Relaxed structures from a DFT study of Cu on Mo's site in free-standing monolayer 2H-MoTe2

They can include metastable forms and reference structures, such as a clean host or a free molecule. Learned potentials proposed many of the starting structures, and made any amorphous part.

A slab (CuMo35Te72, charge +1, net moment 4 μB), relaxed in HSE06:
108
Lattice="21.0747 0 0 -10.5374 18.2512 0 0 0 20" pbc="T T F"
Te 3.54 2.044 8.219
Te 7.044 2.028 8.21
Te 10.542 2.033 8.199
Te 14.042 2.018 8.219
Te 17.55 2.023 8.219
Te -1.753 5.125 8.154
Te 1.767 5.135 8.155
Te 5.278 5.086 8.21
Te 8.788 5.074 8.212
Te 12.298 5.071 8.21
Te 15.808 5.078 8.213
Te -3.519 8.12 8.208
Te 0 8.122 8.222
Te 3.52 8.124 8.208
Te 7.031 8.114 8.199
Te 10.54 8.115 8.21
Te 14.047 8.11 8.2
Te -5.265 11.144 8.208
Te 5.256 11.14 8.203
Te -1.755 11.155 8.202
Te 1.749 11.155 8.2
Te 8.769 11.152 8.219
Te 12.301 11.152 8.213
Te -6.975 14.171 8.154
Te -3.503 14.19 8.222
Te -0.003 14.189 8.2
Te 3.5 14.188 8.23
Te 6.965 14.158 8.153
Te 10.527 14.188 8.219
Te -5.207 17.214 8.155
Te -1.742 17.238 8.208
Te 1.738 17.233 8.203
Te 5.206 17.204 8.153
Te 0.007 2.106 8.285
Te -8.711 17.204 8.285
Te 8.72 17.202 8.372
Mo 10.539 0.013 9.997
Cu 0.495 0.286 9.984
Mo 8.796 3.038 9.997
Mo 12.286 3.039 9.998
Mo 5.297 3.058 9.995
Mo 15.797 3.051 9.998
Mo -1.824 3.187 9.995
Mo 1.826 3.198 9.993
Mo -3.49 6.091 9.997
Mo 0.006 6.067 9.996
Mo 3.501 6.097 9.996
Mo 7.029 6.099 9.997
Mo 10.544 6.088 9.997
Mo 14.054 6.093 9.997
Mo -1.767 9.136 9.997
Mo 1.765 9.138 9.997
Mo 5.281 9.121 9.997
Mo 8.775 9.121 9.998
Mo 12.304 9.125 9.997
Mo 15.796 9.12 9.997
Mo 3.503 12.144 9.998
Mo -7.008 12.183 9.997
Mo -3.509 12.153 9.997
Mo -0.002 12.166 9.997
Mo 6.989 12.174 9.999
Mo 10.54 12.156 9.998
Mo 8.667 15.046 10.001
Mo -8.689 15.079 9.995
Mo -5.28 15.223 9.995
Mo -1.741 15.211 9.997
Mo 1.73 15.213 9.998
Mo 5.285 15.219 10
Mo -6.855 18.234 9.993
Mo -3.506 18.235 9.996
Mo 3.5 18.217 9.999
Mo 6.826 18.235 10.001
Te 8.707 17.194 11.644
Te 0.007 2.095 11.695
Te -8.72 17.21 11.695
Te 3.538 2.043 11.768
Te 7.042 2.028 11.782
Te 10.541 2.033 11.795
Te 14.042 2.019 11.777
Te 17.552 2.027 11.777
Te -1.751 5.124 11.837
Te 1.766 5.131 11.835
Te 5.277 5.085 11.782
Te 8.787 5.074 11.782
Te 12.298 5.071 11.784
Te 15.808 5.079 11.782
Te -3.518 8.12 11.786
Te 0 8.121 11.771
Te 3.519 8.123 11.786
Te 7.031 8.113 11.795
Te 10.541 8.115 11.784
Te 14.048 8.111 11.794
Te -5.265 11.145 11.786
Te 5.255 11.139 11.793
Te -1.755 11.154 11.792
Te 1.748 11.154 11.794
Te 8.769 11.151 11.777
Te 12.302 11.152 11.782
Te -6.976 14.173 11.837
Te -3.505 14.191 11.771
Te -0.004 14.188 11.794
Te 3.498 14.188 11.767
Te 6.963 14.155 11.847
Te 10.531 14.187 11.777
Te -5.21 17.216 11.834
Te -1.743 17.238 11.785
Te 1.736 17.233 11.792
Te 5.202 17.204 11.847

A slab (CuMo35Te72, charge +1, net moment 2 μB), relaxed in HSE06:
108
Lattice="21.0747 0 0 -10.5374 18.2512 0 0 0 20" pbc="T T F"
Te -1.758 5.138 8.124
Te 1.77 5.149 8.127
Te -6.967 14.159 8.123
Te -5.193 17.21 8.127
Te 3.545 2.047 8.173
Te 7.051 2.028 8.188
Te 10.547 2.032 8.19
Te 14.045 2.013 8.218
Te 17.549 2.003 8.232
Te -0.002 2.152 8.222
Te 5.282 5.092 8.188
Te 8.791 5.076 8.198
Te 12.3 5.069 8.204
Te 15.809 5.073 8.205
Te -3.52 8.121 8.197
Te 0.001 8.13 8.206
Te 3.523 8.13 8.193
Te 7.033 8.118 8.19
Te 10.54 8.118 8.204
Te 14.047 8.11 8.189
Te -5.264 11.142 8.197
Te 5.259 11.145 8.205
Te -1.752 11.156 8.189
Te 1.753 11.159 8.194
Te 8.766 11.157 8.218
Te 12.297 11.154 8.205
Te -3.496 14.187 8.205
Te 0.003 14.189 8.194
Te 3.506 14.192 8.238
Te 6.965 14.168 8.169
Te 10.509 14.197 8.232
Te -8.674 17.174 8.222
Te -1.735 17.237 8.193
Te 1.744 17.233 8.205
Te 5.216 17.2 8.17
Te 8.796 17.246 8.501
Cu 0.512 0.295 9.876
Mo 1.823 3.193 9.945
Mo -6.86 18.233 9.945
Mo 10.536 0.014 9.99
Mo 8.796 3.04 9.982
Mo 12.288 3.036 9.993
Mo 5.295 3.057 9.963
Mo 15.793 3.052 9.997
Mo -1.818 3.211 9.97
Mo -3.486 6.09 9.984
Mo 0.003 6.069 9.971
Mo 3.502 6.097 9.975
Mo 7.03 6.098 9.982
Mo 10.544 6.088 9.988
Mo 14.056 6.096 9.989
Mo -1.766 9.139 9.983
Mo 1.767 9.138 9.984
Mo 5.28 9.118 9.99
Mo 8.773 9.123 9.993
Mo 12.308 9.125 9.988
Mo 15.794 9.118 9.986
Mo 3.502 12.143 9.999
Mo -7.007 12.187 9.984
Mo -3.506 12.152 9.983
Mo -0.003 12.166 9.989
Mo 6.989 12.176 10.005
Mo 10.54 12.151 9.997
Mo 8.648 15.041 10.038
Mo -8.664 15.072 9.969
Mo -5.28 15.219 9.971
Mo -1.74 15.212 9.984
Mo 1.73 15.212 9.999
Mo 5.283 15.217 10.02
Mo -3.506 18.236 9.975
Mo 3.502 18.217 10.005
Mo 6.813 18.221 10.039
Te -0.003 2.06 11.628
Te -8.754 17.219 11.628
Te 3.529 2.037 11.724
Te 8.631 17.15 11.749
Te 7.034 2.029 11.759
Te 10.536 2.035 11.786
Te 14.041 2.023 11.779
Te 17.563 2.043 11.771
Te -1.744 5.129 11.825
Te 1.762 5.115 11.801
Te 5.274 5.077 11.759
Te 8.785 5.072 11.769
Te 12.298 5.073 11.775
Te 15.812 5.084 11.774
Te -3.517 8.12 11.772
Te 0.001 8.117 11.754
Te 3.517 8.114 11.773
Te 7.03 8.107 11.786
Te 10.543 8.114 11.775
Te 14.049 8.112 11.787
Te -5.264 11.146 11.772
Te 1.743 11.148 11.788
Te 5.252 11.13 11.791
Te 8.773 11.149 11.779
Te -1.757 11.153 11.782
Te 12.309 11.151 11.774
Te -6.967 14.176 11.825
Te -3.507 14.194 11.754
Te -0.011 14.187 11.788
Te 3.488 14.181 11.775
Te 10.55 14.189 11.77
Te -5.227 17.219 11.801
Te -1.752 17.24 11.773
Te 1.727 17.235 11.791
Te 6.949 14.137 11.877
Te 5.181 17.2 11.877

A slab (CuMo35Te72, charge +1, net moment 2 μB), relaxed in HSE06:
108
Lattice="21.0747 0 0 -10.5374 18.2512 0 0 0 20" pbc="T T F"
Te 3.541 2.044 8.223
Te 7.046 2.028 8.213
Te 10.544 2.033 8.201
Te 14.043 2.017 8.222
Te 17.55 2.022 8.22
Te -1.751 5.124 8.156
Te 1.768 5.139 8.152
Te 5.279 5.088 8.212
Te 8.789 5.075 8.214
Te 12.299 5.071 8.213
Te 15.81 5.077 8.216
Te -3.519 8.119 8.21
Te 0 8.121 8.226
Te 3.521 8.126 8.21
Te 7.033 8.114 8.201
Te 10.541 8.116 8.212
Te 14.048 8.111 8.203
Te -5.265 11.144 8.21
Te 5.255 11.14 8.205
Te -1.755 11.154 8.203
Te 1.748 11.154 8.202
Te 8.768 11.153 8.222
Te 12.302 11.153 8.215
Te -6.976 14.173 8.156
Te -3.504 14.191 8.226
Te -0.003 14.188 8.202
Te 3.499 14.187 8.232
Te 6.963 14.157 8.156
Te 10.526 14.188 8.22
Te -5.203 17.213 8.153
Te -1.74 17.237 8.21
Te 1.738 17.232 8.205
Te 5.205 17.203 8.156
Te 0.012 2.105 8.291
Te -8.708 17.209 8.291
Te 8.72 17.202 8.378
Mo 10.54 0.013 10
Cu 0.495 0.286 9.989
Mo 8.798 3.039 9.999
Mo 12.287 3.039 10
Mo 15.799 3.049 10
Mo 5.298 3.059 9.997
Mo -1.83 3.188 9.998
Mo 1.834 3.212 9.995
Mo -3.488 6.09 9.999
Mo 0.008 6.064 9.998
Mo 3.501 6.098 9.998
Mo 7.03 6.099 9.999
Mo 10.546 6.089 9.999
Mo 14.055 6.094 10
Mo -1.768 9.137 9.999
Mo 1.766 9.139 9.999
Mo 5.281 9.121 10
Mo 8.776 9.121 10
Mo 12.305 9.125 10
Mo 15.796 9.12 9.999
Mo 3.502 12.143 10
Mo -7.008 12.185 9.999
Mo -3.509 12.152 9.999
Mo -0.003 12.166 10
Mo 6.986 12.173 10.001
Mo 10.541 12.158 10
Mo 8.669 15.046 10.003
Mo -8.69 15.073 9.998
Mo -5.282 15.227 9.998
Mo -1.74 15.211 9.999
Mo 1.73 15.213 10
Mo 5.283 15.218 10.002
Mo -6.839 18.234 9.995
Mo -3.506 18.233 9.998
Mo 3.498 18.215 10.001
Mo 6.827 18.236 10.003
Te 8.71 17.196 11.637
Te 0.012 2.097 11.696
Te -8.715 17.214 11.696
Te 3.54 2.043 11.769
Te 7.044 2.028 11.783
Te 10.543 2.033 11.798
Te 14.042 2.018 11.779
Te 17.552 2.025 11.781
Te -1.749 5.123 11.841
Te 1.767 5.136 11.842
Te 5.278 5.087 11.783
Te 8.789 5.074 11.784
Te 12.299 5.072 11.787
Te 15.81 5.078 11.784
Te -3.518 8.119 11.788
Te 0 8.12 11.771
Te 3.52 8.124 11.788
Te 7.032 8.113 11.797
Te 10.541 8.115 11.787
Te 14.048 8.111 11.797
Te -5.265 11.145 11.788
Te 5.254 11.138 11.795
Te -1.755 11.154 11.795
Te 1.747 11.153 11.797
Te 8.769 11.152 11.779
Te 12.303 11.153 11.784
Te -6.976 14.175 11.841
Te -3.505 14.191 11.771
Te -0.004 14.188 11.797
Te 3.497 14.187 11.77
Te 6.962 14.155 11.848
Te 10.529 14.188 11.781
Te -5.206 17.214 11.842
Te -1.741 17.238 11.788
Te 1.736 17.233 11.795
Te 5.202 17.203 11.848

A slab (CuMo35Te72, net moment 1 μB), relaxed in HSE06:
108
Lattice="21.0747 0 0 -10.5374 18.2512 0 0 0 20" pbc="T T F"
Te -1.745 5.135 8.147
Te 6.932 14.146 8.137
Te -6.941 14.159 8.115
Te 3.554 2.05 8.201
Te 7.049 2.028 8.21
Te 10.548 2.034 8.204
Te 14.048 2.015 8.215
Te 17.57 2.017 8.231
Te 0.019 2.134 8.247
Te 5.28 5.095 8.211
Te 8.791 5.079 8.209
Te 12.301 5.072 8.213
Te 15.814 5.072 8.219
Te 1.774 5.151 8.15
Te -3.512 8.119 8.208
Te 0.004 8.132 8.218
Te 3.521 8.134 8.199
Te 7.033 8.121 8.202
Te 10.542 8.126 8.219
Te 14.051 8.113 8.197
Te -5.259 11.142 8.216
Te 5.251 11.14 8.211
Te -1.749 11.155 8.197
Te 1.749 11.157 8.201
Te 8.767 11.166 8.218
Te 12.302 11.165 8.213
Te -3.485 14.187 8.216
Te 0.002 14.187 8.203
Te 3.49 14.185 8.23
Te -5.199 17.211 8.161
Te -1.733 17.236 8.201
Te 1.742 17.234 8.21
Te 5.207 17.196 8.166
Te 10.524 14.228 8.276
Te -8.703 17.191 8.261
Te 8.758 17.201 8.433
Cu 0.61 0.363 9.939
Mo 10.539 0.009 9.998
Mo 8.801 3.046 9.994
Mo 12.299 3.038 9.998
Mo 15.797 3.039 9.998
Mo 5.299 3.063 9.986
Mo -1.795 3.195 9.984
Mo 1.843 3.208 9.976
Mo -3.478 6.088 9.993
Mo -0.001 6.082 9.988
Mo 3.504 6.122 9.991
Mo 7.038 6.104 9.994
Mo 10.546 6.089 9.997
Mo 14.057 6.099 9.996
Mo -1.763 9.143 9.995
Mo 1.77 9.142 9.995
Mo 5.274 9.119 9.998
Mo 8.77 9.137 9.999
Mo 12.318 9.134 9.997
Mo 15.8 9.11 9.996
Mo 3.494 12.147 10.002
Mo 10.539 12.145 10
Mo -7.003 12.197 9.994
Mo -3.492 12.154 9.995
Mo -0.003 12.163 9.998
Mo 6.981 12.176 10.004
Mo 8.569 15.04 10.017
Mo -8.585 15.083 9.986
Mo -5.264 15.197 9.989
Mo -1.732 15.213 9.995
Mo 1.732 15.21 10.002
Mo 5.262 15.2 10.01
Mo -6.863 18.245 9.976
Mo -3.488 18.229 9.991
Mo 3.5 18.226 10.003
Mo 6.827 18.218 10.015
Te 0.016 2.087 11.678
Te 10.543 14.227 11.725
Te -8.746 17.214 11.668
Te 8.679 17.157 11.684
Te 3.545 2.045 11.756
Te 7.041 2.029 11.77
Te 10.543 2.035 11.789
Te 14.048 2.02 11.785
Te 17.578 2.033 11.766
Te -1.739 5.128 11.83
Te 1.77 5.135 11.82
Te 5.276 5.088 11.77
Te 8.789 5.077 11.781
Te 12.301 5.074 11.781
Te 15.815 5.075 11.774
Te -3.511 8.117 11.782
Te 0.004 8.125 11.767
Te 3.518 8.127 11.79
Te 7.032 8.116 11.793
Te 10.544 8.125 11.776
Te 14.052 8.113 11.796
Te -5.259 11.144 11.774
Te 5.248 11.134 11.791
Te -1.752 11.153 11.795
Te 1.745 11.152 11.795
Te 8.77 11.163 11.783
Te 12.307 11.165 11.781
Te -3.491 14.191 11.769
Te -0.004 14.186 11.794
Te 3.483 14.182 11.78
Te -5.215 17.216 11.809
Te -1.741 17.237 11.788
Te 1.736 17.235 11.792
Te 6.925 14.133 11.885
Te -6.943 14.168 11.863
Te 5.195 17.199 11.855

A slab (CuMo35Te72, net moment 5 μB), relaxed in HSE06:
108
Lattice="21.0747 0 0 -10.5374 18.2512 0 0 0 20" pbc="T T F"
Te 3.513 2.028 8.222
Te 7.03 2.022 8.218
Te 10.537 2.03 8.208
Te 14.045 2.022 8.217
Te 17.562 2.027 8.222
Te -1.759 5.12 8.173
Te 1.76 5.121 8.172
Te 5.266 5.077 8.218
Te 8.781 5.069 8.215
Te 12.294 5.069 8.215
Te 15.809 5.076 8.218
Te -3.516 8.124 8.209
Te 0 8.122 8.224
Te 3.516 8.124 8.209
Te 7.027 8.111 8.208
Te 10.538 8.112 8.214
Te 14.048 8.111 8.208
Te -5.26 11.144 8.209
Te 5.26 11.144 8.208
Te -1.752 11.156 8.206
Te 1.752 11.156 8.206
Te 8.774 11.152 8.217
Te 12.301 11.152 8.217
Te -6.982 14.167 8.174
Te -3.503 14.19 8.224
Te 0 14.19 8.206
Te 3.503 14.189 8.223
Te 6.982 14.166 8.174
Te 10.537 14.196 8.221
Te -5.221 17.214 8.172
Te -1.744 17.234 8.209
Te 1.744 17.234 8.209
Te 5.221 17.214 8.173
Te 0.001 2.091 8.278
Te -8.723 17.206 8.274
Te 8.722 17.204 8.272
Mo 10.537 0.005 10
Mo 5.276 3.046 10
Mo 8.787 3.038 10
Mo 12.288 3.038 10
Mo 15.799 3.045 10
Mo -1.811 3.17 10
Mo 1.812 3.171 10
Mo -3.5 6.105 10
Mo 0 6.077 10
Mo 3.5 6.105 10
Mo 7.024 6.09 10
Mo 10.537 6.084 10
Mo 14.05 6.09 10
Mo -1.765 9.138 10
Mo 1.765 9.138 10
Mo 5.273 9.123 10
Mo 8.776 9.123 10
Mo 12.299 9.123 10
Mo 15.802 9.123 10
Mo -7.001 12.167 10
Mo -3.505 12.154 10
Mo 0 12.167 10
Mo 3.505 12.154 10
Mo 7.001 12.167 10
Mo 10.538 12.16 10
Mo -8.699 15.099 10
Mo 8.699 15.1 10
Mo -5.273 15.212 10
Mo -1.741 15.21 10
Mo 1.741 15.21 10
Mo 5.272 15.212 10
Mo -6.885 18.234 10
Mo -3.5 18.23 10
Mo 3.5 18.231 10
Mo 6.887 18.234 10
Cu 10.531 18.239 10
Te 0.001 2.091 11.722
Te -8.724 17.206 11.725
Te 8.722 17.203 11.728
Te 3.513 2.027 11.778
Te 7.03 2.022 11.783
Te 10.537 2.029 11.792
Te 14.045 2.022 11.783
Te 17.562 2.027 11.778
Te -1.759 5.121 11.827
Te 1.76 5.121 11.828
Te 5.266 5.077 11.783
Te 8.781 5.069 11.785
Te 12.294 5.069 11.785
Te 15.809 5.076 11.782
Te -3.516 8.124 11.791
Te 0 8.122 11.776
Te 3.516 8.124 11.791
Te 7.027 8.111 11.792
Te 10.537 8.112 11.785
Te 14.048 8.111 11.792
Te -5.26 11.144 11.791
Te 5.26 11.144 11.791
Te -1.752 11.156 11.794
Te 1.752 11.156 11.794
Te 8.774 11.152 11.782
Te 12.301 11.152 11.782
Te -6.983 14.167 11.826
Te -3.503 14.19 11.776
Te 0 14.19 11.794
Te 3.503 14.189 11.776
Te 6.982 14.167 11.826
Te 10.537 14.196 11.778
Te -5.221 17.214 11.828
Te -1.744 17.234 11.791
Te 1.744 17.234 11.791
Te 5.222 17.214 11.827

A slab (CuMo35Te72, net moment 3 μB), relaxed in HSE06:
108
Lattice="21.0747 0 0 -10.5374 18.2512 0 0 0 20" pbc="T T F"
Te 6.936 14.126 8.136
Te -6.97 14.174 8.123
Te -5.229 17.206 8.149
Te 7.038 2.017 8.227
Te 10.55 2.027 8.207
Te 14.062 2.016 8.215
Te 17.593 2.017 8.224
Te 3.54 2.057 8.223
Te -1.744 5.118 8.182
Te 5.275 5.093 8.219
Te 8.789 5.066 8.215
Te 12.304 5.063 8.215
Te 15.82 5.063 8.222
Te 1.775 5.168 8.152
Te -3.513 8.12 8.211
Te -0.002 8.135 8.224
Te 3.518 8.139 8.204
Te 7.031 8.11 8.206
Te 10.545 8.11 8.221
Te 14.054 8.101 8.203
Te -5.268 11.144 8.219
Te 5.25 11.136 8.211
Te 8.767 11.143 8.213
Te -1.757 11.159 8.201
Te 1.743 11.159 8.205
Te 12.305 11.152 8.221
Te -3.509 14.195 8.235
Te -0.006 14.191 8.205
Te 3.486 14.183 8.22
Te -1.743 17.237 8.209
Te 1.747 17.233 8.211
Te 5.228 17.199 8.182
Te 0.063 2.127 8.283
Te 10.525 14.19 8.256
Te 8.713 17.124 8.282
Te -8.842 17.272 8.447
Mo 3.707 0.003 10
Mo 10.541 0.006 10
Cu 20.87 0.094 9.999
Mo 8.804 3.034 10
Mo 12.306 3.03 10
Mo 15.819 3.027 10
Mo -1.768 3.148 10
Mo 5.295 3.067 10
Mo 1.851 3.248 10
Mo -3.489 6.096 10
Mo 0.009 6.094 10
Mo 3.505 6.133 10
Mo 7.037 6.096 10
Mo 10.547 6.076 10
Mo 14.059 6.085 10
Mo -1.767 9.148 10
Mo 1.766 9.147 10
Mo 5.274 9.12 10
Mo 8.773 9.122 10
Mo 12.317 9.119 10
Mo 15.798 9.111 10
Mo 10.529 12.129 10
Mo -7.008 12.204 10
Mo -3.505 12.15 10
Mo -0.009 12.168 10
Mo 3.494 12.153 10
Mo 6.992 12.161 10
Mo -8.629 15.05 10
Mo 8.596 15.04 10
Mo -5.304 15.215 10
Mo -1.736 15.218 10
Mo 1.735 15.207 10
Mo 5.263 15.179 10
Mo -3.512 18.207 10
Mo 3.509 18.229 10
Mo 6.912 18.213 10
Te -8.843 17.272 11.552
Te 0.063 2.126 11.716
Te 10.525 14.19 11.743
Te 8.714 17.124 11.717
Te 7.038 2.017 11.773
Te 10.55 2.027 11.794
Te 14.062 2.015 11.785
Te 17.593 2.017 11.776
Te 3.54 2.057 11.777
Te -1.744 5.117 11.818
Te 5.275 5.092 11.781
Te 8.789 5.066 11.786
Te 12.304 5.063 11.785
Te 15.82 5.063 11.779
Te 1.775 5.168 11.848
Te -3.513 8.119 11.79
Te -0.002 8.135 11.776
Te 3.518 8.139 11.796
Te 7.031 8.11 11.795
Te 10.545 8.11 11.78
Te 14.054 8.101 11.798
Te -5.268 11.144 11.781
Te 5.25 11.137 11.789
Te 8.768 11.143 11.787
Te -1.757 11.159 11.799
Te 1.743 11.159 11.796
Te 12.305 11.152 11.78
Te -3.509 14.195 11.765
Te -0.006 14.191 11.796
Te 3.487 14.183 11.78
Te -1.743 17.237 11.792
Te 1.747 17.233 11.789
Te 5.229 17.199 11.818
Te 6.936 14.126 11.864
Te -6.97 14.174 11.877
Te -5.229 17.206 11.851

A slab (CuMo35Te72, net moment 1 μB), relaxed in HSE06:
108
Lattice="21.0747 0 0 -10.5374 18.2512 0 0 0 20" pbc="T T F"
Te 6.925 14.136 8.121
Te -6.943 14.164 8.131
Te 3.548 2.046 8.231
Te 7.043 2.028 8.224
Te 10.543 2.034 8.209
Te 14.047 2.018 8.216
Te 17.575 2.027 8.233
Te -1.743 5.13 8.164
Te 1.77 5.139 8.172
Te 5.276 5.09 8.225
Te 8.788 5.077 8.217
Te 12.3 5.073 8.218
Te 15.813 5.074 8.223
Te -3.513 8.116 8.216
Te 0.002 8.127 8.229
Te 3.518 8.128 8.208
Te 7.031 8.117 8.207
Te 10.542 8.124 8.223
Te 14.05 8.112 8.203
Te -5.26 11.142 8.224
Te 5.248 11.135 8.21
Te -1.752 11.153 8.204
Te 1.744 11.153 8.204
Te 8.767 11.164 8.218
Te 12.304 11.164 8.218
Te -3.49 14.188 8.227
Te -0.004 14.186 8.206
Te 3.483 14.181 8.223
Te -5.211 17.213 8.182
Te -1.74 17.236 8.21
Te 1.736 17.234 8.209
Te 5.196 17.196 8.151
Te 0.015 2.105 8.294
Te 10.536 14.228 8.276
Te -8.732 17.205 8.307
Te 8.708 17.173 8.355
Mo 10.538 0.009 10.002
Cu 0.628 0.378 10.021
Mo 8.8 3.045 10.003
Mo 12.297 3.037 10.001
Mo 15.796 3.039 10
Mo 5.299 3.062 10.006
Mo -1.794 3.194 10.006
Mo 1.84 3.206 10.009
Mo -3.48 6.087 10.003
Mo -0.002 6.082 10.005
Mo 3.503 6.12 10.005
Mo 7.036 6.104 10.003
Mo 10.545 6.089 10.002
Mo 14.056 6.098 10.002
Mo -1.764 9.141 10.003
Mo 1.769 9.141 10.003
Mo 5.273 9.118 10.002
Mo 8.769 9.136 10.001
Mo 12.315 9.134 10.002
Mo 15.799 9.109 10.003
Mo 3.493 12.146 10
Mo 10.538 12.144 10
Mo -7.005 12.196 10.003
Mo -3.494 12.153 10.003
Mo -0.004 12.162 10.002
Mo 6.979 12.176 9.999
Mo 8.566 15.041 9.992
Mo -8.586 15.083 10.006
Mo -5.264 15.196 10.005
Mo -1.733 15.212 10.003
Mo 1.73 15.209 10
Mo 5.26 15.199 9.995
Mo -6.864 18.244 10.009
Mo -3.489 18.229 10.005
Mo 3.499 18.224 9.999
Mo 6.826 18.215 9.993
Te 8.731 17.186 11.605
Te 0.015 2.117 11.731
Te 10.528 14.229 11.723
Te -8.721 17.199 11.717
Te 3.551 2.047 11.785
Te 7.045 2.028 11.785
Te 10.545 2.033 11.795
Te 14.048 2.016 11.785
Te 17.572 2.02 11.766
Te -1.745 5.131 11.846
Te 1.772 5.144 11.841
Te 5.278 5.092 11.785
Te 8.789 5.078 11.789
Te 12.3 5.072 11.786
Te 15.812 5.072 11.78
Te -3.514 8.117 11.79
Te 0.003 8.129 11.779
Te 3.519 8.131 11.798
Te 7.031 8.119 11.797
Te 10.541 8.125 11.78
Te 14.049 8.112 11.801
Te -5.261 11.142 11.782
Te 5.249 11.138 11.79
Te -1.751 11.153 11.802
Te 1.746 11.155 11.799
Te 8.766 11.166 11.782
Te 12.302 11.165 11.786
Te -3.488 14.187 11.781
Te -0.001 14.186 11.797
Te 3.486 14.184 11.773
Te -5.206 17.212 11.83
Te -1.737 17.236 11.796
Te 1.739 17.233 11.791
Te 5.203 17.196 11.84
Te 6.928 14.142 11.869
Te -6.943 14.161 11.879

A slab (CuMo35Te72, charge -1, net moment 2 μB), relaxed in r2SCAN+rVV10:
108
Lattice="21.2375 0 0 -10.6187 18.3922 0 0 0 20" pbc="T T F"
Te -1.75 5.155 8.149
Te -7.029 14.298 8.148
Te 7.11 2.044 8.214
Te 10.638 2.044 8.206
Te 14.17 2.029 8.205
Te 17.731 1.995 8.239
Te 3.595 2.074 8.203
Te 5.327 5.133 8.214
Te 8.867 5.117 8.206
Te 12.407 5.109 8.211
Te 15.95 5.097 8.215
Te 1.792 5.161 8.171
Te -3.54 8.175 8.21
Te 0.004 8.183 8.219
Te 3.546 8.192 8.195
Te 7.091 8.188 8.205
Te 10.63 8.187 8.211
Te 14.163 8.175 8.199
Te -5.308 11.237 8.211
Te -1.773 11.237 8.194
Te 1.755 11.238 8.199
Te 5.287 11.228 8.198
Te 8.843 11.254 8.205
Te 12.391 11.262 8.215
Te -3.53 14.303 8.22
Te -0.008 14.292 8.2
Te 3.507 14.285 8.206
Te 7.006 14.258 8.172
Te 10.594 14.355 8.243
Te 5.236 17.328 8.174
Te 8.714 17.287 8.191
Te -5.255 17.361 8.173
Te -1.751 17.366 8.197
Te 1.751 17.355 8.199
Te 0.025 2.091 8.274
Te -8.804 17.368 8.277
Mo 3.706 0.026 9.999
Cu 0.849 0.495 9.996
Mo 15.936 3.048 9.999
Mo 5.347 3.085 9.999
Mo 8.879 3.072 9.999
Mo 12.408 3.06 10
Mo -1.793 3.21 9.999
Mo 1.879 3.199 9.998
Mo -3.501 6.127 10
Mo 0.005 6.122 9.999
Mo 10.635 6.138 9.999
Mo 14.178 6.14 10
Mo 3.536 6.171 9.999
Mo 7.102 6.151 9.999
Mo -1.776 9.21 10
Mo 1.783 9.207 9.999
Mo 5.308 9.196 9.999
Mo 8.854 9.212 9.999
Mo 12.408 9.206 10
Mo 15.922 9.191 10
Mo -3.529 12.249 10
Mo 3.516 12.245 9.999
Mo 7.04 12.238 9.999
Mo -7.064 12.296 10
Mo -0.014 12.252 10
Mo 10.609 12.271 10
Mo -8.732 15.231 10
Mo -5.315 15.333 10
Mo -1.753 15.331 10
Mo 1.746 15.313 10
Mo 5.27 15.301 9.999
Mo 8.702 15.254 10.001
Mo 6.952 18.302 9.998
Mo -3.507 18.368 10
Mo 0.001 18.388 10
Mo 3.502 18.368 10
Te 0.027 2.089 11.721
Te -8.806 17.371 11.72
Te 7.11 2.044 11.784
Te 10.638 2.044 11.794
Te 14.171 2.029 11.794
Te 17.732 1.994 11.758
Te 3.595 2.074 11.795
Te 5.327 5.133 11.784
Te 8.866 5.117 11.793
Te 12.407 5.11 11.788
Te 15.95 5.097 11.784
Te -1.75 5.154 11.85
Te 1.792 5.161 11.826
Te -3.54 8.175 11.79
Te 0.005 8.182 11.779
Te 3.546 8.191 11.803
Te 7.09 8.188 11.794
Te 10.63 8.187 11.788
Te 14.163 8.175 11.801
Te -5.308 11.237 11.789
Te -1.773 11.237 11.805
Te 1.755 11.237 11.8
Te 5.287 11.227 11.8
Te 8.843 11.254 11.794
Te 12.391 11.262 11.785
Te -3.53 14.303 11.78
Te -0.008 14.292 11.8
Te 3.507 14.285 11.794
Te 7.006 14.257 11.827
Te 10.594 14.354 11.757
Te 5.238 17.329 11.824
Te 8.719 17.288 11.802
Te -5.255 17.362 11.826
Te -1.751 17.366 11.803
Te 1.751 17.355 11.801
Te -7.029 14.298 11.852
